Relaxed structures from a DFT study of these cases:
- tetrakis(dimethylamido)hafnium adsorbed on a full inhibitor layer of acetylacetone (enol) (bound by Hacac → C5H7O2* + H*; 2.6 per nm²) on bare C54-TiSi2(001)
- the reaction Hf(NMe2)4 → C8H23HfN4* + H* (by C-H scission; Hf(NMe2)4 = tetrakis(dimethylamido)hafnium) at a full inhibitor layer of acetylacetone (enol) (bound by Hacac → C5H7O2* + H*; 2.6 per nm²) on bare C54-TiSi2(001)
- the reaction [C5H7O2]* + Hf(NMe2)4 → NMe2* + [C5H7O2]Hf(NMe2)3* (Hf(NMe2)4 = tetrakis(dimethylamido)hafnium) at a full inhibitor layer of acetylacetone (enol) (bound by Hacac → C5H7O2* + H*; 2.6 per nm²) on bare C54-TiSi2(001)
- the reaction Hf(NMe2)4 → Hf(NMe2)3* + NMe2* (Hf(NMe2)4 = tetrakis(dimethylamido)hafnium) at a full inhibitor layer of acetylacetone (enol) (bound by Hacac → C5H7O2* + H*; 2.6 per nm²) on bare C54-TiSi2(001)
- tetrakis(dimethylamido)hafnium adsorbed on a full inhibitor layer of acetylacetone (enol) (bound by Hacac → C5H7O2* + H*; 2.6 per nm²), less one molecule per cell, on bare C54-TiSi2(001)

They can include metastable forms and reference structures, such as a clean host or a free molecule. Learned potentials proposed many of the starting structures, and made any amorphous part.

A slab (C28H56HfN4O8Si64Ti32), relaxed in r2SCAN+rVV10 with the first 48 atoms held:
193
Lattice="12.5473 0 0 -1.763 12.492 0 0 0 30" pbc="T T F"
Si 4.962 0.254 6
Ti 2.242 0.781 6
Si 12.07 1.307 6
Si 9.447 1.816 6
Ti 6.727 2.342 6
Si 4.008 2.869 6
Si 1.384 3.377 6
Ti 11.212 3.904 6
Si 8.493 4.43 6
Si 5.869 4.939 6
Ti 3.15 5.465 6
Si 0.43 5.992 6
Si 10.354 6.5 6
Ti 7.634 7.027 6
Si 4.915 7.553 6
Si 2.292 8.062 6
Ti -0.428 8.588 6
Si 9.4 9.115 6
Si 6.776 9.623 6
Ti 4.057 10.15 6
Si 1.338 10.676 6
Si -1.286 11.184 6
Ti 8.542 11.711 6
Si 5.822 12.238 6
Ti 0 0 8.127
Si 9.828 0.527 8.127
Si 7.204 1.035 8.127
Ti 4.485 1.562 8.127
Si 1.765 2.088 8.127
Si 11.689 2.596 8.127
Ti 8.97 3.123 8.127
Si 6.25 3.65 8.127
Si 3.627 4.158 8.127
Ti 0.907 4.684 8.127
Si 10.735 5.211 8.127
Si 8.112 5.719 8.127
Ti 5.392 6.246 8.127
Si 2.673 6.773 8.127
Si 0.049 7.281 8.127
Ti 9.877 7.808 8.127
Si 7.158 8.334 8.127
Si 4.534 8.842 8.127
Ti 1.815 9.369 8.127
Si -0.905 9.896 8.127
Si 9.019 10.404 8.127
Ti 6.299 10.931 8.127
Si 3.58 11.457 8.127
Si 0.956 11.965 8.127
Si 3.609 0.456 10.234
Si 5.36 2.684 10.233
Si 0.022 3.598 10.229
Si 1.801 5.788 10.228
Ti 3.614 7.792 10.212
Si 10.786 8.903 10.227
Si 5.408 9.81 10.21
Si 0.918 1.038 10.262
Si 8.039 2.097 10.278
Ti 2.701 3.135 10.321
Si 9.889 4.145 10.306
Ti 7.188 4.681 10.263
Si 4.448 5.252 10.345
Ti 11.642 6.253 10.317
Si 8.932 6.784 10.287
Si 6.349 7.253 10.29
Si 0.889 8.32 10.272
Si 2.759 10.347 10.327
Ti 0.029 10.93 10.282
Si 9.837 11.487 10.297
Si 7.236 11.941 10.302
Ti 4.514 12.484 10.302
Ti 10.748 1.553 10.419
Ti 8.083 9.379 10.401
Si 5.78 1.532 12.243
Si 5.085 10.982 12.197
Si 3.228 1.594 12.257
Si 7.817 3.369 12.346
Si -0.419 4.722 12.253
Si 2.191 4.672 12.266
Si 11.084 7.743 12.262
Si -0.532 12.342 12.312
Si 6.758 5.907 12.432
Si 4.043 6.612 12.438
Si 3.165 8.972 12.411
Si 0.625 9.643 12.395
Ti 8.341 0.735 12.499
Ti 0.644 2.408 12.496
Ti 9.513 5.517 12.513
Ti 1.262 7.057 12.528
Si 8.553 7.987 12.524
Ti 5.861 8.533 12.477
Ti 10.405 10.177 12.508
Ti 2.36 11.707 12.548
Si 11.129 0.167 12.614
Si 10.339 2.9 12.617
Ti 4.859 3.889 12.577
Si 7.617 10.782 12.627
H 6.15 5.003 13.61
H 1.08 10.63 13.602
O 7.625 8.394 13.952
H 11.194 0.523 14.084
H 10.448 2.658 14.101
O 1.165 2.603 14.342
O 0.46 6.851 14.323
O 3.244 12.031 14.303
O 7.797 0.61 14.358
O 4.081 3.545 14.386
O 10.146 5.632 14.361
H 5.22 9.227 14.404
C 7.407 9.791 14.399
O 10.328 10.154 14.37
C 5.991 9.781 14.977
H 5.598 10.789 15.075
H 6.185 7.16 15.291
C -0.027 7.256 15.435
C 9.628 10.453 15.445
H 0.263 9.324 15.537
C 8.293 10.261 15.493
C 3.34 12.317 15.544
C 7.5 0.687 15.599
C 1.346 2.813 15.589
C 3.845 3.34 15.619
C 10.386 5.86 15.59
H 3.821 7.624 15.658
H 3.065 0.253 15.949
H 1.726 8.404 15.866
H 5.944 3.353 16.032
H 3.752 5.902 15.986
H 6 9.301 15.963
H 8.864 2.223 16.117
H 8.525 4.946 16.097
H 6.385 5.599 16.061
C 11.406 6.697 16.075
C 0.653 8.436 16.051
C 6.266 0.319 16.158
H 12.057 1.882 16.152
C 2.579 3.085 16.182
H -0.497 3.638 16.181
H 1.761 11.076 16.248
H -1.512 11.85 16.197
H 9.485 0.601 16.346
C 6.292 6.672 16.263
C 0.105 2.757 16.426
H 7.792 10.529 16.417
C 2.096 12.112 16.357
C 8.593 1.224 16.472
C 3.904 6.88 16.465
C 5.003 3.429 16.576
C 9.474 5.184 16.575
C 10.429 11.02 16.574
H 7.239 7.023 16.686
H 9.931 4.246 16.906
H -1.429 10.271 16.974
H 4.967 4.388 17.103
N 5.18 6.971 17.146
H 11.288 6.986 17.114
H 0.445 8.535 17.117
H 6.192 0.467 17.228
H 3.082 7.035 17.169
H 4.95 2.639 17.326
H 2.568 3.096 17.266
H 9.791 11.373 17.383
H 2.234 12.344 17.412
H 8.314 1.266 17.524
H 0.317 2.757 17.494
H 9.305 5.797 17.461
H 4.015 9.78 17.845
H 8.913 9 17.998
H 2.341 9.513 18.339
H 7.436 11.123 18.362
C 3.353 9.708 18.722
H 6.326 4.644 18.897
H 8.435 7.568 18.922
C 8.406 8.663 18.913
Hf 5.498 7.775 18.985
N 7.035 9.132 18.989
C 6.963 10.561 19.183
H 3.342 10.701 19.198
H 5.923 10.892 19.247
N 3.8 8.671 19.631
H 8.998 9.01 19.775
C 6.518 4.905 19.939
H 7.592 4.753 20.134
H 7.469 10.871 20.112
N 6.118 6.266 20.198
H 1.909 8.265 20.479
H 5.975 4.188 20.574
C 2.937 8.524 20.777
H 3.304 7.731 21.43
H 2.877 9.452 21.366
C 6.416 6.675 21.556
H 6.146 7.727 21.714
H 7.487 6.576 21.793
H 5.857 6.083 22.296

A slab (C28H56HfN4O8Si64Ti32), relaxed in r2SCAN+rVV10 with the first 48 atoms held:
193
Lattice="12.5473 0 0 -1.763 12.492 0 0 0 30" pbc="T T F"
Si 4.962 0.254 6
Ti 2.242 0.781 6
Si 12.07 1.307 6
Si 9.447 1.816 6
Ti 6.727 2.342 6
Si 4.008 2.869 6
Si 1.384 3.377 6
Ti 11.212 3.904 6
Si 8.493 4.43 6
Si 5.869 4.939 6
Ti 3.15 5.465 6
Si 0.43 5.992 6
Si 10.354 6.5 6
Ti 7.634 7.027 6
Si 4.915 7.553 6
Si 2.292 8.062 6
Ti -0.428 8.588 6
Si 9.4 9.115 6
Si 6.776 9.623 6
Ti 4.057 10.15 6
Si 1.338 10.676 6
Si -1.286 11.184 6
Ti 8.542 11.711 6
Si 5.822 12.238 6
Ti 0 0 8.127
Si 9.828 0.527 8.127
Si 7.204 1.035 8.127
Ti 4.485 1.562 8.127
Si 1.765 2.088 8.127
Si 11.689 2.596 8.127
Ti 8.97 3.123 8.127
Si 6.25 3.65 8.127
Si 3.627 4.158 8.127
Ti 0.907 4.684 8.127
Si 10.735 5.211 8.127
Si 8.112 5.719 8.127
Ti 5.392 6.246 8.127
Si 2.673 6.773 8.127
Si 0.049 7.281 8.127
Ti 9.877 7.808 8.127
Si 7.158 8.334 8.127
Si 4.534 8.842 8.127
Ti 1.815 9.369 8.127
Si -0.905 9.896 8.127
Si 9.019 10.404 8.127
Ti 6.299 10.931 8.127
Si 3.58 11.457 8.127
Si 0.956 11.965 8.127
Si 3.612 0.452 10.238
Si 5.365 2.677 10.225
Si 0.028 3.589 10.232
Si 1.795 5.795 10.217
Ti 3.614 7.795 10.208
Si 10.777 8.909 10.227
Si 5.4 9.814 10.213
Si 0.917 1.039 10.267
Si 8.041 2.097 10.277
Ti 2.705 3.131 10.314
Si 9.892 4.145 10.304
Ti 7.188 4.68 10.262
Si 4.449 5.253 10.341
Ti 11.639 6.254 10.317
Si 8.932 6.789 10.287
Si 6.346 7.259 10.288
Si 0.884 8.323 10.269
Si 2.764 10.347 10.324
Ti 0.03 10.93 10.292
Si 9.835 11.49 10.297
Si 7.237 11.938 10.309
Ti 4.517 12.482 10.308
Ti 10.747 1.553 10.424
Ti 8.079 9.384 10.412
Si 5.785 1.543 12.249
Si -0.41 4.723 12.247
Si 2.211 4.675 12.239
Si 5.115 10.988 12.206
Si 3.243 1.602 12.254
Si 7.83 3.374 12.343
Si 11.086 7.75 12.257
Si -0.539 12.349 12.318
Si 6.773 5.909 12.42
Si 4.02 6.616 12.428
Si 3.157 8.972 12.408
Si 0.623 9.629 12.406
Ti 8.347 0.738 12.508
Ti 0.669 2.412 12.515
Ti 9.518 5.535 12.512
Ti 1.263 7.037 12.516
Si 8.52 7.983 12.525
Ti 5.841 8.524 12.481
Ti 10.395 10.177 12.511
Si 11.133 0.168 12.629
Si 10.34 2.91 12.618
Ti 4.881 3.916 12.551
Ti 2.348 11.7 12.551
Si 7.627 10.776 12.678
H 6.18 5.016 13.609
H 1.077 10.609 13.624
O 7.545 8.369 13.956
H 11.197 0.528 14.099
H 10.44 2.656 14.097
O 3.984 3.763 14.336
O 10.192 5.766 14.348
O 0.502 6.809 14.31
O 3.23 12.09 14.313
O 7.806 0.637 14.37
O 1.193 2.696 14.377
H 5.193 9.408 14.399
O 10.33 10.138 14.365
C 7.412 9.773 14.453
C 6 9.801 15.044
H 3.15 1.347 15.257
H 5.69 10.819 15.285
C 4.963 0.295 15.383
C 3.578 4.266 15.437
C 1.218 3.308 15.501
H 4.753 6.029 15.489
C 10.302 6.227 15.533
C 0.158 7.099 15.504
C 9.676 10.277 15.496
C 7.42 0.93 15.553
C 8.339 10.1 15.57
H 11.717 3.776 15.722
H 1.588 8.641 15.716
C 3.606 0.608 15.927
H 8.301 6.78 15.883
H 1.206 12.213 15.886
C 6.106 0.811 16.024
H 8.946 2.348 15.959
C 2.312 4.028 16
H 5.974 9.188 15.951
C 4.531 5.18 16.146
C 11.454 6.822 16.075
C -0.055 3.245 16.285
H 5.48 4.662 16.315
H 8.668 5.118 16.328
C 1.208 7.801 16.307
C 8.497 1.474 16.443
H 12.162 2.206 16.358
C 9.054 6.14 16.357
H 9.294 0.728 16.527
H 2.055 7.125 16.472
H 7.886 10.24 16.547
H -1.508 11.596 16.453
C 10.537 10.646 16.662
H -1.229 9.892 16.798
H 3.63 1.02 16.934
H 5.93 1.238 17.003
H 2.145 4.503 16.958
H 4.131 5.55 17.09
H 11.349 7.146 17.103
H 0.035 3.685 17.276
H 0.855 8.158 17.272
H 1.805 10.486 17.332
H 8.135 1.74 17.435
H 9.202 6.458 17.387
H 6.778 7.743 17.422
H 3.53 10.13 17.467
H 9.958 10.736 17.581
C 2.652 10.454 18.032
H 6.128 10.118 18.164
H 6.1 6.388 18.333
C 6.471 7.411 18.423
H 2.831 11.489 18.368
H 1.013 5.406 18.543
H 7.379 7.39 19.045
N 5.464 8.272 18.993
H 3.376 4.358 19.102
N 2.384 9.565 19.142
C 5.927 9.642 19.134
H 0.3 9.922 19.21
H 0.699 6.99 19.253
C 1.244 6.055 19.401
N 2.657 6.312 19.54
H 5.168 10.261 19.636
H 6.845 9.705 19.737
Hf 3.618 8.09 19.808
C 3.405 5.123 19.893
C 1.19 9.955 19.859
H 4.462 5.366 20.064
H 0.833 5.561 20.296
H 1.262 10.979 20.257
H 1.005 9.288 20.707
H 3.026 4.658 20.817
N 3.788 8.255 21.838
H 5.712 9.093 21.908
H 1.9 7.387 22.155
C 4.895 8.818 22.578
C 2.713 7.854 22.72
H 4.6 9.719 23.138
H 5.296 8.101 23.312
H 2.29 8.709 23.271
H 3.053 7.122 23.469

A slab (C20H32O8Si64Ti32), relaxed in r2SCAN+rVV10 with the first 48 atoms held:
156
Lattice="12.5473 0 0 -1.763 12.492 0 0 0 25" pbc="T T F"
Si 4.962 0.254 6
Ti 2.242 0.781 6
Si 12.07 1.307 6
Si 9.447 1.816 6
Ti 6.727 2.342 6
Si 4.008 2.869 6
Si 1.384 3.377 6
Ti 11.212 3.904 6
Si 8.493 4.43 6
Si 5.869 4.939 6
Ti 3.15 5.465 6
Si 0.43 5.992 6
Si 10.354 6.5 6
Ti 7.634 7.027 6
Si 4.915 7.553 6
Si 2.292 8.062 6
Ti -0.428 8.588 6
Si 9.4 9.115 6
Si 6.776 9.623 6
Ti 4.057 10.15 6
Si 1.338 10.676 6
Si -1.286 11.184 6
Ti 8.542 11.711 6
Si 5.822 12.238 6
Ti 0 0 8.127
Si 9.828 0.527 8.127
Si 7.204 1.035 8.127
Ti 4.485 1.562 8.127
Si 1.765 2.088 8.127
Si 11.689 2.596 8.127
Ti 8.97 3.123 8.127
Si 6.25 3.65 8.127
Si 3.627 4.158 8.127
Ti 0.907 4.684 8.127
Si 10.735 5.211 8.127
Si 8.112 5.719 8.127
Ti 5.392 6.246 8.127
Si 2.673 6.773 8.127
Si 0.049 7.281 8.127
Ti 9.877 7.808 8.127
Si 7.158 8.334 8.127
Si 4.534 8.842 8.127
Ti 1.815 9.369 8.127
Si -0.905 9.896 8.127
Si 9.019 10.404 8.127
Ti 6.299 10.931 8.127
Si 3.58 11.457 8.127
Si 0.956 11.965 8.127
Si 3.611 0.453 10.237
Si 5.367 2.674 10.224
Si 0.026 3.591 10.235
Si 1.795 5.794 10.22
Ti 3.614 7.793 10.21
Si 10.779 8.907 10.225
Si 5.4 9.813 10.213
Si 0.917 1.041 10.267
Si 8.043 2.096 10.276
Ti 2.706 3.131 10.316
Si 9.893 4.146 10.303
Ti 7.189 4.681 10.262
Si 4.449 5.252 10.339
Ti 11.64 6.254 10.316
Si 8.932 6.788 10.286
Si 6.346 7.259 10.287
Si 0.886 8.321 10.271
Si 2.764 10.346 10.325
Ti 0.029 10.93 10.292
Si 9.835 11.49 10.296
Si 7.237 11.939 10.307
Ti 4.517 12.48 10.308
Ti 10.747 1.554 10.425
Ti 8.079 9.385 10.41
Si 5.784 1.538 12.246
Si 2.212 4.675 12.243
Si 5.113 10.986 12.207
Si 3.24 1.599 12.255
Si 7.828 3.373 12.341
Si -0.407 4.726 12.252
Si 11.088 7.749 12.256
Si -0.543 12.349 12.317
Si 6.768 5.909 12.42
Si 4.024 6.614 12.434
Si 3.159 8.971 12.409
Si 0.624 9.629 12.404
Ti 8.348 0.74 12.502
Ti 0.667 2.411 12.519
Ti 4.883 3.907 12.543
Ti 9.515 5.537 12.512
Ti 1.261 7.039 12.524
Si 8.527 7.988 12.521
Ti 5.844 8.523 12.482
Ti 10.396 10.176 12.507
Ti 2.35 11.702 12.547
Si 11.13 0.167 12.63
Si 10.343 2.914 12.619
Si 7.624 10.779 12.677
H 6.176 5.006 13.603
H 1.076 10.61 13.619
O 7.56 8.372 13.954
H 11.191 0.528 14.099
H 10.446 2.66 14.099
O 3.995 3.712 14.322
O 0.5 6.83 14.324
O 3.231 12.084 14.302
O 7.789 0.648 14.361
O 1.202 2.685 14.379
O 10.166 5.777 14.354
H 5.205 9.387 14.407
O 10.333 10.135 14.359
C 7.419 9.775 14.451
C 6.011 9.791 15.048
H 5.692 10.806 15.287
C 4.978 0.19 15.43
C 7.412 0.925 15.55
H 3.027 0.996 15.482
C 1.253 3.261 15.522
C 3.645 4.129 15.475
C 10.273 6.25 15.534
C 0.149 7.082 15.525
C 9.68 10.296 15.488
C 8.344 10.119 15.564
H 11.763 3.777 15.74
H 4.901 5.825 15.65
H 8.887 2.399 15.942
H 8.283 6.855 15.877
H 1.508 8.669 15.872
C 6.113 0.745 16.048
C 2.379 3.909 16.047
H 6.001 9.181 15.957
C 3.638 0.315 16.086
C 11.435 6.822 16.082
H 1.367 11.839 16.069
C 4.67 4.923 16.227
C -0.022 3.23 16.305
H 5.598 4.348 16.292
H 8.609 5.184 16.326
C 8.482 1.504 16.426
H 12.17 2.199 16.383
C 9.019 6.197 16.354
H 2.094 7.095 16.378
C 1.208 7.737 16.361
H -1.509 11.64 16.412
H 9.309 0.79 16.488
H 7.887 10.278 16.537
C 10.544 10.691 16.643
H -1.217 9.945 16.789
H 2.243 4.326 17.036
H 3.693 0.699 17.103
H 5.953 1.12 17.05
H 11.329 7.136 17.113
H 4.338 5.204 17.225
H 0.079 3.672 17.295
H 8.127 1.746 17.426
H 9.171 6.511 17.384
H 0.883 7.942 17.379
H 9.969 10.796 17.562

A slab (C28H56HfN4O8Si64Ti32), relaxed in r2SCAN+rVV10 with the first 48 atoms held:
193
Lattice="12.5473 0 0 -1.763 12.492 0 0 0 30" pbc="T T F"
Si 4.962 0.254 6
Ti 2.242 0.781 6
Si 12.07 1.307 6
Si 9.447 1.816 6
Ti 6.727 2.342 6
Si 4.008 2.869 6
Si 1.384 3.377 6
Ti 11.212 3.904 6
Si 8.493 4.43 6
Si 5.869 4.939 6
Ti 3.15 5.465 6
Si 0.43 5.992 6
Si 10.354 6.5 6
Ti 7.634 7.027 6
Si 4.915 7.553 6
Si 2.292 8.062 6
Ti -0.428 8.588 6
Si 9.4 9.115 6
Si 6.776 9.623 6
Ti 4.057 10.15 6
Si 1.338 10.676 6
Si -1.286 11.184 6
Ti 8.542 11.711 6
Si 5.822 12.238 6
Ti 0 0 8.127
Si 9.828 0.527 8.127
Si 7.204 1.035 8.127
Ti 4.485 1.562 8.127
Si 1.765 2.088 8.127
Si 11.689 2.596 8.127
Ti 8.97 3.123 8.127
Si 6.25 3.65 8.127
Si 3.627 4.158 8.127
Ti 0.907 4.684 8.127
Si 10.735 5.211 8.127
Si 8.112 5.719 8.127
Ti 5.392 6.246 8.127
Si 2.673 6.773 8.127
Si 0.049 7.281 8.127
Ti 9.877 7.808 8.127
Si 7.158 8.334 8.127
Si 4.534 8.842 8.127
Ti 1.815 9.369 8.127
Si -0.905 9.896 8.127
Si 9.019 10.404 8.127
Ti 6.299 10.931 8.127
Si 3.58 11.457 8.127
Si 0.956 11.965 8.127
Si 5.378 2.675 10.23
Ti 3.603 7.781 10.223
Si 10.761 8.93 10.229
Si 5.387 9.826 10.214
Si 3.577 0.51 10.274
Si 0.887 1.084 10.298
Ti 10.743 1.561 10.319
Si 8.049 2.092 10.296
Si 0.007 3.565 10.259
Si 9.912 4.166 10.268
Ti 7.204 4.682 10.252
Si 4.447 5.24 10.336
Si 1.822 5.741 10.262
Ti 11.652 6.264 10.297
Si 8.95 6.797 10.285
Si 6.331 7.27 10.267
Si 0.879 8.318 10.265
Si 2.76 10.357 10.348
Ti 0.033 10.929 10.277
Si 9.843 11.47 10.268
Si 7.24 11.928 10.317
Ti 4.517 12.481 10.316
Ti 2.701 3.145 10.379
Ti 8.067 9.38 10.393
Si -0.35 4.79 12.221
Si 5.137 10.995 12.229
Si 5.76 1.514 12.255
Si 3.208 1.646 12.344
Si 11.065 7.769 12.255
Si -0.489 12.325 12.281
Si 11.047 0.153 12.414
Si 10.286 2.919 12.433
Si 7.753 3.38 12.354
Si 6.852 5.986 12.357
Si 3.154 8.95 12.43
Si 0.594 9.62 12.387
Si 2.25 4.61 12.495
Ti 9.559 5.513 12.508
Si 4.015 6.58 12.458
Ti 1.235 7.025 12.509
Si 8.51 7.981 12.511
Ti 5.83 8.518 12.463
Ti 10.378 10.223 12.521
Ti 8.446 0.782 12.554
Ti 5.065 3.942 12.555
Ti 2.323 11.696 12.564
Si 7.635 10.711 12.665
Ti 0.352 2.21 12.762
H 9.996 0.78 13.577
H 6.313 5.157 13.566
H 0.992 10.581 13.62
H 11.187 2.6 13.67
O 7.51 8.367 13.938
O 1.947 3.845 14.109
O 7.549 0.689 14.339
O 0.489 6.907 14.322
O 4.645 3.908 14.436
O 10.148 5.798 14.366
O 10.462 10.228 14.399
O 3.107 11.938 14.374
H 5.272 9.614 14.46
C 7.493 9.761 14.488
N 0.394 1.572 14.766
H 2.489 1.456 14.876
C 6.111 9.875 15.125
H 10.905 1.614 15.276
H 11.64 0.008 15.423
C 1.571 1.144 15.377
C 1.959 4.258 15.361
H -0.14 4.68 15.45
C 7.205 0.979 15.528
C 11.823 1.085 15.521
C 10.234 6.366 15.512
C 0.103 7.232 15.495
C 9.811 10.097 15.53
H 5.916 10.898 15.45
H 1.608 0.072 15.62
C 4.414 4.489 15.554
C 8.474 9.912 15.599
C 3.29 12.142 15.62
H 8.426 2.72 15.674
H 6.053 5.815 15.729
H 8.21 6.899 15.769
H 1.486 8.803 15.787
C 0.645 4.208 16.049
C 3.109 4.643 16.033
C 11.373 7 16.031
H 6.052 9.203 15.989
H 0.289 3.153 16.055
H 1.397 11.252 16.103
C 6.065 0.457 16.161
C 8.147 1.863 16.297
C 5.595 5.002 16.306
C 8.973 6.339 16.322
C 1.154 7.908 16.324
H 1.689 1.64 16.449
H 6.354 4.219 16.395
H 8.614 5.31 16.416
H 2.03 7.255 16.396
H 9.067 1.307 16.509
H 11.997 1.227 16.632
H -0.938 9.671 16.582
H 8.062 9.834 16.603
C 2.374 11.409 16.562
C 10.678 10.212 16.752
H 2.802 10.42 16.762
H 10.94 11.257 16.945
H 0.668 4.696 17.03
H 2.985 5.036 17.035
H 11.242 7.378 17.037
H 10.792 3.992 17.146
H 5.992 0.647 17.226
H 7.718 2.211 17.238
H 5.328 5.381 17.294
H 9.093 6.783 17.309
H 0.81 8.181 17.321
H 2.267 11.918 17.521
H 10.181 9.806 17.633
H 3.528 1.709 17.901
H 4.41 3.198 18.168
C 10.682 4.059 18.229
Hf 0.822 2.373 18.253
H 9.721 3.596 18.495
H 10.623 5.123 18.491
C 3.721 2.492 18.646
N 11.777 3.403 18.912
N 2.489 3.146 19.05
H 11.02 0.732 19.056
H 9.892 11.576 19.067
N 0.572 0.606 19.19
H -0.2 11.235 19.274
C 11.793 0.088 19.482
H 4.235 2.026 19.5
H 3.365 4.998 19.54
H 2.596 0.154 19.55
C -0.162 12.234 19.731
C 2.712 4.229 19.978
H 1.766 4.704 20.246
C 11.595 3.4 20.354
H 11.625 0.027 20.567
H 10.654 2.908 20.639
H 11.574 4.422 20.755
H -0.279 12.106 20.817
H -0.136 2.864 20.851
H 3.195 3.878 20.901

A slab (C28H56HfN4O8Si64Ti32, net moment 1 μB), relaxed in r2SCAN+rVV10 with the first 48 atoms held:
193
Lattice="12.5473 0 0 -1.763 12.492 0 0 0 30" pbc="T T F"
Si 4.962 0.254 6
Ti 2.242 0.781 6
Si 12.07 1.307 6
Si 9.447 1.816 6
Ti 6.727 2.342 6
Si 4.008 2.869 6
Si 1.384 3.377 6
Ti 11.212 3.904 6
Si 8.493 4.43 6
Si 5.869 4.939 6
Ti 3.15 5.465 6
Si 0.43 5.992 6
Si 10.354 6.5 6
Ti 7.634 7.027 6
Si 4.915 7.553 6
Si 2.292 8.062 6
Ti -0.428 8.588 6
Si 9.4 9.115 6
Si 6.776 9.623 6
Ti 4.057 10.15 6
Si 1.338 10.676 6
Si -1.286 11.184 6
Ti 8.542 11.711 6
Si 5.822 12.238 6
Ti 0 0 8.127
Si 9.828 0.527 8.127
Si 7.204 1.035 8.127
Ti 4.485 1.562 8.127
Si 1.765 2.088 8.127
Si 11.689 2.596 8.127
Ti 8.97 3.123 8.127
Si 6.25 3.65 8.127
Si 3.627 4.158 8.127
Ti 0.907 4.684 8.127
Si 10.735 5.211 8.127
Si 8.112 5.719 8.127
Ti 5.392 6.246 8.127
Si 2.673 6.773 8.127
Si 0.049 7.281 8.127
Ti 9.877 7.808 8.127
Si 7.158 8.334 8.127
Si 4.534 8.842 8.127
Ti 1.815 9.369 8.127
Si -0.905 9.896 8.127
Si 9.019 10.404 8.127
Ti 6.299 10.931 8.127
Si 3.58 11.457 8.127
Si 0.956 11.965 8.127
Si 5.377 2.673 10.227
Ti 3.603 7.779 10.223
Si 10.759 8.932 10.229
Si 5.387 9.825 10.214
Si 3.58 0.506 10.268
Si 0.889 1.089 10.298
Ti 10.745 1.563 10.323
Si 8.052 2.091 10.298
Si 0.009 3.568 10.263
Si 9.911 4.168 10.267
Ti 7.202 4.682 10.253
Si 4.446 5.235 10.339
Si 1.822 5.74 10.263
Ti 11.65 6.267 10.293
Si 8.948 6.798 10.284
Si 6.33 7.268 10.269
Si 0.878 8.317 10.266
Si 2.761 10.355 10.348
Ti 0.032 10.932 10.28
Si 9.845 11.47 10.267
Si 7.242 11.928 10.319
Ti 4.517 12.479 10.316
Ti 2.701 3.143 10.376
Ti 8.067 9.381 10.394
Si -0.36 4.801 12.219
Si 5.149 10.996 12.229
Si 5.769 1.515 12.254
Si 3.215 1.637 12.335
Si 11.066 7.77 12.253
Si -0.498 12.335 12.282
Si 11.052 0.151 12.414
Si 10.298 2.924 12.441
Si 7.757 3.384 12.353
Si 6.848 5.984 12.362
Si 3.157 8.945 12.432
Si 0.599 9.619 12.388
Si 2.23 4.589 12.495
Ti 9.557 5.515 12.508
Si 4.009 6.577 12.455
Ti 1.234 7.02 12.514
Si 8.507 7.98 12.512
Ti 5.828 8.517 12.463
Ti 10.38 10.222 12.523
Ti 8.454 0.787 12.559
Ti 5.063 3.942 12.579
Ti 2.331 11.7 12.561
Si 7.641 10.712 12.668
Ti 0.376 2.227 12.792
H 10.008 0.778 13.577
H 6.33 5.15 13.576
H 1.006 10.582 13.617
H 11.188 2.612 13.685
O 7.501 8.37 13.936
O 1.913 3.747 14.051
O 7.563 0.703 14.346
O 0.463 6.915 14.321
O 4.62 3.919 14.424
O 10.128 5.798 14.368
O 10.468 10.225 14.4
O 3.127 11.932 14.367
H 5.274 9.63 14.465
C 7.495 9.762 14.49
N 0.379 1.536 14.771
H 2.471 1.426 14.886
C 6.115 9.89 15.128
H 10.891 1.617 15.281
C 1.885 4.226 15.307
H -0.228 4.605 15.333
H 11.595 0.001 15.432
C 1.552 1.144 15.402
H 5.929 10.917 15.447
C 7.18 1.042 15.511
C 11.8 1.073 15.533
C 4.338 4.561 15.52
C 10.207 6.375 15.51
C 0.076 7.239 15.493
C 9.815 10.093 15.53
H 8.283 2.858 15.579
H 5.896 6.005 15.634
C 8.479 9.904 15.599
C 3.295 12.158 15.611
H 1.587 0.091 15.713
H 8.174 6.883 15.751
H 1.432 8.829 15.804
C 0.564 4.211 15.978
C 3.024 4.667 15.967
C 11.344 7.011 16.028
H 6.053 9.224 15.997
C 6.048 0.503 16.145
H 0.204 3.166 16.125
H 1.407 11.257 16.085
C 8.055 2.018 16.244
C 5.481 5.191 16.242
C 8.944 6.348 16.316
C 1.126 7.916 16.323
H 1.675 1.705 16.448
H 6.288 4.467 16.386
H 8.6 5.315 16.433
H 2.014 7.278 16.366
H 9.008 1.538 16.49
H 11.98 1.22 16.636
H -0.937 9.677 16.596
H 8.068 9.828 16.603
C 2.376 11.433 16.555
C 10.677 10.218 16.755
H 2.811 10.453 16.78
H 0.571 4.794 16.905
H 2.871 5.117 16.942
H 10.937 11.266 16.938
H 11.212 7.394 17.032
H 5.951 0.728 17.202
H 7.594 2.385 17.161
H 10.747 4.007 17.151
H 5.178 5.602 17.207
H 9.056 6.814 17.295
H 0.792 8.159 17.332
H 2.249 11.962 17.501
H 10.176 9.823 17.639
H 3.569 1.858 17.889
H 4.44 3.358 18.126
Hf 0.886 2.488 18.24
C 10.668 4.078 18.236
H 9.738 3.575 18.538
H 10.568 5.141 18.493
C 3.766 2.652 18.625
N 11.813 3.482 18.889
N 2.533 3.298 19.039
H 11.11 0.811 19.078
H 10.004 11.662 19.081
N 0.665 0.714 19.177
H -0.083 11.355 19.26
C 11.898 0.178 19.492
H 2.698 0.289 19.516
H 4.295 2.198 19.475
H 3.382 5.177 19.463
C -0.052 12.358 19.711
C 2.755 4.407 19.935
H 1.806 4.87 20.212
C 11.682 3.499 20.337
H 11.748 0.115 20.58
H 10.774 2.974 20.665
H 11.633 4.527 20.721
H -0.009 3.008 20.814
H -0.153 12.234 20.799
H 3.265 4.089 20.855
